Relaxed structures from a DFT study of SiH4 adsorbed on amorphous Si2N2O with 1.7 NH2, 3.4 OH and 3.4 NH per nm²

They can include metastable forms and reference structures, such as a clean host or a free molecule. Learned potentials proposed many of the starting structures, and made any amorphous part.

A slab (H28N38O18Si36), relaxed in r2SCAN+rVV10 with the first 43 atoms held:
120
Lattice="10.922 0 0 0.0679 10.7905 0 0 0 29" pbc="T T F"
H 0.708 9.594 5
H 10.115 7.177 5.79
N 0.896 10.101 5.853
H 7.609 5.787 5.981
H 4.85 7.588 6.139
H 3.106 3.447 6.18
H 0.412 4.178 6.151
H 6.426 8.573 6.28
H 3.903 5.499 6.486
H 7.761 3.693 6.649
O 9.733 1.228 6.785
H 4.053 0.94 6.923
N 7.094 8.241 6.956
Si 10.594 10.637 6.956
N 2.712 3.195 7.079
Si 4.576 6.609 7.206
Si 7.427 6.565 7.23
Si 10.137 7.73 7.165
N 9.49 9.339 7.226
N 7.232 0.273 7.261
Si 1.631 9.395 7.302
H 3.095 9.39 7.338
N 7.762 3.068 7.436
Si 1.142 3.917 7.402
H 6.286 0.528 7.525
Si 8.35 1.5 7.583
N 0.922 7.84 7.628
Si 3.59 1.934 7.909
Si 7.85 9.495 7.861
N 6.018 6.035 8.082
N 8.939 6.819 8.06
N 0.775 10.541 8.269
N 3.588 7.161 8.469
O 0.424 2.97 8.571
N 1.164 5.246 8.554
Si 1.85 6.815 8.665
O 4.874 2.335 8.835
O 2.588 1.441 9.069
Si 8.107 3.356 9.133
N 8.503 1.684 9.304
N 9.365 4.446 9.44
Si 9.002 6.091 9.548
Si 0.161 4.258 9.594
Si 1.458 0.44 9.607
N 7.652 9.656 9.613
Si 6.162 5.466 9.729
N 6.686 3.828 9.954
Si 3.834 7.177 10.188
Si 7.765 0.536 10.253
Si 5.567 2.564 10.29
O 10.338 6.606 10.289
N 2.103 7.256 10.347
O 2.451 10.036 10.269
N 7.523 6.31 10.39
O 4.796 5.891 10.499
N 0.433 1.041 10.885
N 6.264 1.105 10.963
O 4.389 8.377 11.14
Si 1.806 8.782 11.065
N 0.135 9.108 11.068
O 4.601 3.359 11.305
N 0.422 4.018 11.322
Si 7.958 9.213 11.327
Si 10.425 7.641 11.548
N 8.798 10.731 11.534
Si 10.465 10.613 11.676
Si 0.833 2.416 11.868
Si 8.003 6.417 12.033
N 8.827 7.917 11.972
N 2.451 2.23 12.332
N 6.636 9.341 12.431
Si 5.925 0.186 12.454
Si 3.681 3.373 12.607
Si 10.747 5.072 12.707
N 0.364 6.741 12.7
N 2.307 8.683 12.717
Si 3.984 8.981 12.657
N 8.984 5.154 12.752
N 4.311 10.689 12.76
O 3.18 4.822 13.108
O 10.903 2.146 13.264
N 6.882 6.459 13.301
O 10.725 10.467 13.303
Si 3.244 1.13 13.422
O 6.61 1.033 13.683
Si 6.445 8.105 13.717
Si 1.371 7.676 13.773
N 4.361 2.427 13.895
O 6.732 3.757 13.899
N 4.77 8.208 13.945
Si 7.715 5.053 13.982
Si 0.329 0.873 14.229
N 0.608 4.573 14.153
Si 6.013 2.374 14.388
H 4.242 7.454 14.379
N 2.013 0.676 14.523
H 0.33 3.686 14.544
Si 2.246 5.016 14.465
H 10.777 9.094 14.512
N 2.346 6.683 14.78
O 0.49 8.474 14.896
O 7.336 8.55 15.017
H 2.28 10.747 15.209
H 3.342 3.381 15.439
H 7.703 7.821 15.528
H 9.54 0.862 15.649
N 8.287 5.217 15.575
O 10.497 0.959 15.658
O 2.822 4.153 15.718
H 9.232 5.557 15.698
H 5.279 5.869 15.69
H 2.213 6.925 15.755
N 6.327 2.199 16.055
H 8.101 4.462 16.22
H 6.269 1.27 16.444
H 5.962 2.875 16.71
Si 5.221 6.038 17.159
H 3.881 6.511 17.572
H 6.246 7.012 17.598
H 5.497 4.729 17.806

A slab (H28N38O18Si36), relaxed in r2SCAN+rVV10 with the first 43 atoms held:
120
Lattice="10.922 0 0 0.0679 10.7905 0 0 0 29" pbc="T T F"
H 0.708 9.594 5
H 10.115 7.177 5.79
N 0.896 10.101 5.853
H 7.609 5.787 5.981
H 4.85 7.588 6.139
H 3.106 3.447 6.18
H 0.412 4.178 6.151
H 6.426 8.573 6.28
H 3.903 5.499 6.486
H 7.761 3.693 6.649
O 9.733 1.228 6.785
H 4.053 0.94 6.923
N 7.094 8.241 6.956
Si 10.594 10.637 6.956
N 2.712 3.195 7.079
Si 4.576 6.609 7.206
Si 7.427 6.565 7.23
Si 10.137 7.73 7.165
N 9.49 9.339 7.226
N 7.232 0.273 7.261
Si 1.631 9.395 7.302
H 3.095 9.39 7.338
N 7.762 3.068 7.436
Si 1.142 3.917 7.402
H 6.286 0.528 7.525
Si 8.35 1.5 7.583
N 0.922 7.84 7.628
Si 3.59 1.934 7.909
Si 7.85 9.495 7.861
N 6.018 6.035 8.082
N 8.939 6.819 8.06
N 0.775 10.541 8.269
N 3.588 7.161 8.469
O 0.424 2.97 8.571
N 1.164 5.246 8.554
Si 1.85 6.815 8.665
O 4.874 2.335 8.835
O 2.588 1.441 9.069
Si 8.107 3.356 9.133
N 8.503 1.684 9.304
N 9.365 4.446 9.44
Si 9.002 6.091 9.548
Si 0.161 4.258 9.594
Si 1.458 0.44 9.607
N 7.652 9.656 9.613
Si 6.162 5.466 9.729
N 6.686 3.828 9.954
Si 3.834 7.177 10.188
Si 7.765 0.535 10.253
Si 5.567 2.564 10.289
O 10.338 6.606 10.289
N 2.103 7.256 10.347
O 2.451 10.036 10.268
N 7.523 6.31 10.39
O 4.796 5.891 10.499
N 0.433 1.041 10.884
N 6.264 1.105 10.963
O 4.389 8.377 11.139
Si 1.806 8.782 11.065
N 0.135 9.108 11.067
O 4.601 3.358 11.305
N 0.423 4.018 11.322
Si 7.959 9.212 11.326
Si 10.425 7.64 11.547
N 8.798 10.73 11.534
Si 10.466 10.613 11.676
Si 0.833 2.416 11.868
Si 8.004 6.417 12.033
N 8.828 7.916 11.972
N 2.451 2.23 12.332
N 6.636 9.34 12.43
Si 5.925 0.185 12.453
Si 3.682 3.373 12.607
Si 10.748 5.072 12.706
N 0.364 6.741 12.699
N 2.307 8.683 12.717
Si 3.984 8.981 12.657
N 8.985 5.154 12.751
N 4.311 10.689 12.759
O 3.181 4.821 13.108
O 10.903 2.146 13.263
N 6.884 6.458 13.303
O 10.726 10.466 13.302
Si 3.243 1.129 13.422
O 6.61 1.031 13.682
Si 6.445 8.105 13.717
Si 1.371 7.675 13.773
N 4.361 2.425 13.895
O 6.733 3.755 13.892
N 4.769 8.206 13.944
Si 7.716 5.049 13.98
Si 0.328 0.872 14.229
N 0.608 4.571 14.152
Si 6.014 2.373 14.386
H 4.24 7.453 14.377
N 2.012 0.675 14.523
H 0.331 3.685 14.542
Si 2.246 5.015 14.464
H 10.777 9.093 14.513
N 2.346 6.682 14.779
O 0.49 8.473 14.896
O 7.334 8.554 15.016
H 2.279 10.745 15.208
H 3.342 3.38 15.44
H 7.696 7.828 15.534
H 9.539 0.865 15.646
N 8.286 5.206 15.575
O 10.496 0.959 15.656
O 2.821 4.152 15.719
H 9.23 5.548 15.701
H 5.28 5.865 15.68
H 2.214 6.924 15.755
N 6.33 2.202 16.053
H 8.101 4.446 16.215
H 6.27 1.273 16.444
H 5.966 2.88 16.707
Si 5.228 6.035 17.149
H 3.887 6.502 17.569
H 6.249 7.018 17.583
H 5.515 4.731 17.798

A slab (H28N38O18Si36), relaxed in r2SCAN+rVV10 with the first 43 atoms held:
120
Lattice="10.922 0 0 0.0679 10.7905 0 0 0 29" pbc="T T F"
H 0.708 9.594 5
H 10.115 7.177 5.79
N 0.896 10.101 5.853
H 7.609 5.787 5.981
H 4.85 7.588 6.139
H 3.106 3.447 6.18
H 0.412 4.178 6.151
H 6.426 8.573 6.28
H 3.903 5.499 6.486
H 7.761 3.693 6.649
O 9.733 1.228 6.785
H 4.053 0.94 6.923
N 7.094 8.241 6.956
Si 10.594 10.637 6.956
N 2.712 3.195 7.079
Si 4.576 6.609 7.206
Si 7.427 6.565 7.23
Si 10.137 7.73 7.165
N 9.49 9.339 7.226
N 7.232 0.273 7.261
Si 1.631 9.395 7.302
H 3.095 9.39 7.338
N 7.762 3.068 7.436
Si 1.142 3.917 7.402
H 6.286 0.528 7.525
Si 8.35 1.5 7.583
N 0.922 7.84 7.628
Si 3.59 1.934 7.909
Si 7.85 9.495 7.861
N 6.018 6.035 8.082
N 8.939 6.819 8.06
N 0.775 10.541 8.269
N 3.588 7.161 8.469
O 0.424 2.97 8.571
N 1.164 5.246 8.554
Si 1.85 6.815 8.665
O 4.874 2.335 8.835
O 2.588 1.441 9.069
Si 8.107 3.356 9.133
N 8.503 1.684 9.304
N 9.365 4.446 9.44
Si 9.002 6.091 9.548
Si 0.161 4.258 9.594
Si 1.458 0.44 9.608
N 7.65 9.659 9.614
Si 6.162 5.466 9.729
N 6.686 3.828 9.954
Si 3.834 7.178 10.188
Si 7.763 0.538 10.255
Si 5.566 2.565 10.291
O 10.337 6.607 10.289
N 2.103 7.257 10.347
O 2.451 10.037 10.271
N 7.522 6.31 10.386
O 4.796 5.892 10.498
N 0.43 1.041 10.883
N 6.265 1.109 10.972
O 4.39 8.375 11.142
Si 1.806 8.782 11.067
N 0.134 9.108 11.069
O 4.595 3.36 11.3
N 0.422 4.018 11.321
Si 7.958 9.216 11.328
Si 10.424 7.641 11.549
N 8.798 10.732 11.535
Si 10.465 10.614 11.677
Si 0.831 2.415 11.867
Si 8.001 6.418 12.027
N 8.825 7.917 11.971
N 2.449 2.225 12.328
N 6.638 9.345 12.435
Si 5.926 0.191 12.466
Si 3.676 3.371 12.602
Si 10.746 5.072 12.705
N 8.983 5.157 12.748
N 0.364 6.741 12.699
N 2.307 8.682 12.719
Si 3.984 8.979 12.659
N 4.313 10.685 12.769
O 3.172 4.819 13.102
O 10.897 2.147 13.261
N 6.873 6.456 13.288
O 10.724 10.466 13.303
Si 3.24 1.128 13.424
O 6.605 1.035 13.703
Si 6.448 8.101 13.71
Si 1.372 7.673 13.775
N 4.358 2.426 13.89
O 6.728 3.763 13.885
N 4.77 8.197 13.946
Si 7.712 5.057 13.974
Si 0.324 0.875 14.229
N 0.603 4.572 14.152
Si 6.007 2.386 14.389
H 4.249 7.421 14.352
N 2.007 0.68 14.523
H 0.322 3.688 14.546
Si 2.243 5.01 14.464
H 10.776 9.09 14.512
N 2.349 6.677 14.777
O 0.487 8.469 14.896
O 7.343 8.531 15.013
H 2.272 10.743 15.204
H 3.332 3.371 15.439
H 7.71 7.79 15.508
H 9.534 0.87 15.648
N 8.276 5.247 15.566
O 10.491 0.963 15.656
O 2.818 4.148 15.714
H 9.227 5.57 15.684
H 2.227 6.925 15.753
H 5.052 10.375 16.013
N 6.316 2.271 16.065
H 8.068 4.52 16.235
H 6.188 1.368 16.498
H 2.98 9.22 16.475
H 5.952 2.991 16.673
Si 4.381 9.422 16.925
H 5.084 8.123 16.973
H 4.343 10.012 18.288

A slab (H28N38O18Si36), relaxed in r2SCAN+rVV10 with the first 43 atoms held:
120
Lattice="10.922 0 0 0.0679 10.7905 0 0 0 29" pbc="T T F"
H 0.708 9.594 5
H 10.115 7.177 5.79
N 0.896 10.101 5.853
H 7.609 5.787 5.981
H 4.85 7.588 6.139
H 3.106 3.447 6.18
H 0.412 4.178 6.151
H 6.426 8.573 6.28
H 3.903 5.499 6.486
H 7.761 3.693 6.649
O 9.733 1.228 6.785
H 4.053 0.94 6.923
N 7.094 8.241 6.956
Si 10.594 10.637 6.956
N 2.712 3.195 7.079
Si 4.576 6.609 7.206
Si 7.427 6.565 7.23
Si 10.137 7.73 7.165
N 9.49 9.339 7.226
N 7.232 0.273 7.261
Si 1.631 9.395 7.302
H 3.095 9.39 7.338
N 7.762 3.068 7.436
Si 1.142 3.917 7.402
H 6.286 0.528 7.525
Si 8.35 1.5 7.583
N 0.922 7.84 7.628
Si 3.59 1.934 7.909
Si 7.85 9.495 7.861
N 6.018 6.035 8.082
N 8.939 6.819 8.06
N 0.775 10.541 8.269
N 3.588 7.161 8.469
O 0.424 2.97 8.571
N 1.164 5.246 8.554
Si 1.85 6.815 8.665
O 4.874 2.335 8.835
O 2.588 1.441 9.069
Si 8.107 3.356 9.133
N 8.503 1.684 9.304
N 9.365 4.446 9.44
Si 9.002 6.091 9.548
Si 0.161 4.258 9.594
Si 1.458 0.44 9.607
N 7.652 9.656 9.613
Si 6.162 5.466 9.729
N 6.686 3.828 9.954
Si 3.835 7.177 10.188
Si 7.765 0.536 10.253
Si 5.567 2.565 10.29
O 10.338 6.606 10.288
N 2.103 7.256 10.347
O 2.451 10.036 10.269
N 7.523 6.309 10.39
O 4.796 5.89 10.498
N 0.431 1.041 10.884
N 6.265 1.106 10.964
O 4.391 8.375 11.139
Si 1.808 8.781 11.065
N 0.136 9.107 11.07
O 4.598 3.359 11.303
N 0.42 4.017 11.322
Si 7.958 9.212 11.327
Si 10.425 7.639 11.548
N 8.798 10.73 11.534
Si 10.465 10.612 11.676
Si 0.831 2.415 11.868
Si 8.001 6.417 12.033
N 8.827 7.916 11.972
N 2.45 2.227 12.328
N 6.637 9.342 12.431
Si 5.927 0.188 12.456
Si 3.677 3.373 12.603
Si 10.745 5.07 12.707
N 0.365 6.738 12.698
N 2.311 8.68 12.716
Si 3.989 8.979 12.658
N 8.982 5.154 12.754
N 4.313 10.688 12.759
O 3.172 4.82 13.104
O 10.902 2.145 13.265
N 6.878 6.459 13.299
O 10.725 10.467 13.303
Si 3.243 1.129 13.418
O 6.61 1.037 13.684
Si 6.448 8.107 13.719
Si 1.378 7.669 13.768
N 4.358 2.427 13.89
O 6.725 3.763 13.909
N 4.774 8.21 13.949
Si 7.713 5.056 13.985
Si 0.33 0.872 14.23
N 0.604 4.572 14.154
Si 6.007 2.376 14.389
H 4.247 7.464 14.397
N 2.014 0.675 14.521
Si 2.243 5.011 14.466
H 10.791 9.106 14.484
H 0.32 3.692 14.555
N 2.349 6.679 14.781
O 0.491 8.479 14.882
O 7.34 8.548 15.018
H 2.283 10.75 15.211
H 3.332 3.371 15.437
H 7.748 7.824 15.503
N 8.29 5.239 15.571
H 9.544 0.853 15.653
O 10.502 0.947 15.661
O 2.817 4.147 15.715
H 9.249 5.538 15.69
H 2.211 6.919 15.757
N 6.305 2.198 16.059
H 8.053 4.534 16.254
H 6.259 1.264 16.441
H 5.911 2.857 16.714
H 10.888 6.425 16.935
H 9.479 8.409 17.033
Si 10.583 7.669 17.684
H 0.879 8.504 17.781
H 10.155 7.285 19.053

A slab (H24N38O18Si35), relaxed in r2SCAN+rVV10 with the first 43 atoms held:
115
Lattice="10.922 0 0 0.0679 10.7905 0 0 0 29" pbc="T T F"
H 0.708 9.594 5
H 10.115 7.177 5.79
N 0.896 10.101 5.853
H 7.609 5.787 5.981
H 4.85 7.588 6.139
H 3.106 3.447 6.18
H 0.412 4.178 6.151
H 6.426 8.573 6.28
H 3.903 5.499 6.486
H 7.761 3.693 6.649
O 9.733 1.228 6.785
H 4.053 0.94 6.923
N 7.094 8.241 6.956
Si 10.594 10.637 6.956
N 2.712 3.195 7.079
Si 4.576 6.609 7.206
Si 7.427 6.565 7.23
Si 10.137 7.73 7.165
N 9.49 9.339 7.226
N 7.232 0.273 7.261
Si 1.631 9.395 7.302
H 3.095 9.39 7.338
N 7.762 3.068 7.436
Si 1.142 3.917 7.402
H 6.286 0.528 7.525
Si 8.35 1.5 7.583
N 0.922 7.84 7.628
Si 3.59 1.934 7.909
Si 7.85 9.495 7.861
N 6.018 6.035 8.082
N 8.939 6.819 8.06
N 0.775 10.541 8.269
N 3.588 7.161 8.469
O 0.424 2.97 8.571
N 1.164 5.246 8.554
Si 1.85 6.815 8.665
O 4.874 2.335 8.835
O 2.588 1.441 9.069
Si 8.107 3.356 9.133
N 8.503 1.684 9.304
N 9.365 4.446 9.44
Si 9.002 6.091 9.548
Si 0.161 4.258 9.594
Si 1.458 0.44 9.608
N 7.652 9.656 9.613
Si 6.162 5.466 9.729
N 6.686 3.828 9.954
Si 3.834 7.177 10.188
Si 7.765 0.535 10.253
Si 5.567 2.564 10.289
O 10.337 6.606 10.29
N 2.103 7.256 10.347
O 2.45 10.036 10.27
N 7.522 6.309 10.388
O 4.795 5.891 10.498
N 0.432 1.041 10.884
N 6.265 1.105 10.963
O 4.39 8.375 11.142
Si 1.806 8.781 11.067
N 0.135 9.107 11.07
O 4.601 3.36 11.303
N 0.42 4.018 11.322
Si 7.957 9.213 11.328
N 8.798 10.73 11.534
Si 10.423 7.64 11.55
Si 10.465 10.613 11.677
Si 0.832 2.416 11.867
Si 7.998 6.415 12.03
N 8.824 7.915 11.973
N 2.451 2.23 12.328
N 6.637 9.343 12.433
Si 5.926 0.189 12.456
Si 3.679 3.375 12.603
Si 10.745 5.072 12.707
N 0.363 6.741 12.701
N 2.309 8.682 12.719
Si 3.986 8.98 12.66
N 8.981 5.154 12.754
N 4.313 10.69 12.76
O 3.174 4.822 13.102
O 10.903 2.147 13.264
N 6.871 6.455 13.292
O 10.725 10.468 13.304
Si 3.244 1.131 13.419
O 6.612 1.041 13.682
Si 6.446 8.104 13.718
Si 1.373 7.674 13.775
N 4.36 2.429 13.891
O 6.733 3.767 13.942
Si 7.717 5.064 13.988
N 4.773 8.212 13.95
Si 0.33 0.874 14.229
N 0.604 4.574 14.154
Si 6.007 2.373 14.396
H 4.244 7.467 14.399
N 2.014 0.676 14.521
H 0.33 3.685 14.542
Si 2.245 5.013 14.464
H 10.781 9.094 14.514
N 2.348 6.68 14.782
O 0.493 8.473 14.898
O 7.339 8.524 15.023
H 2.282 10.745 15.205
H 3.336 3.373 15.433
H 7.751 7.783 15.482
N 8.31 5.287 15.566
H 9.545 0.875 15.654
O 10.502 0.962 15.66
O 2.819 4.147 15.712
H 9.276 5.571 15.658
H 2.208 6.92 15.757
N 6.296 2.175 16.066
H 8.075 4.606 16.274
H 6.232 1.239 16.44
H 5.919 2.838 16.726
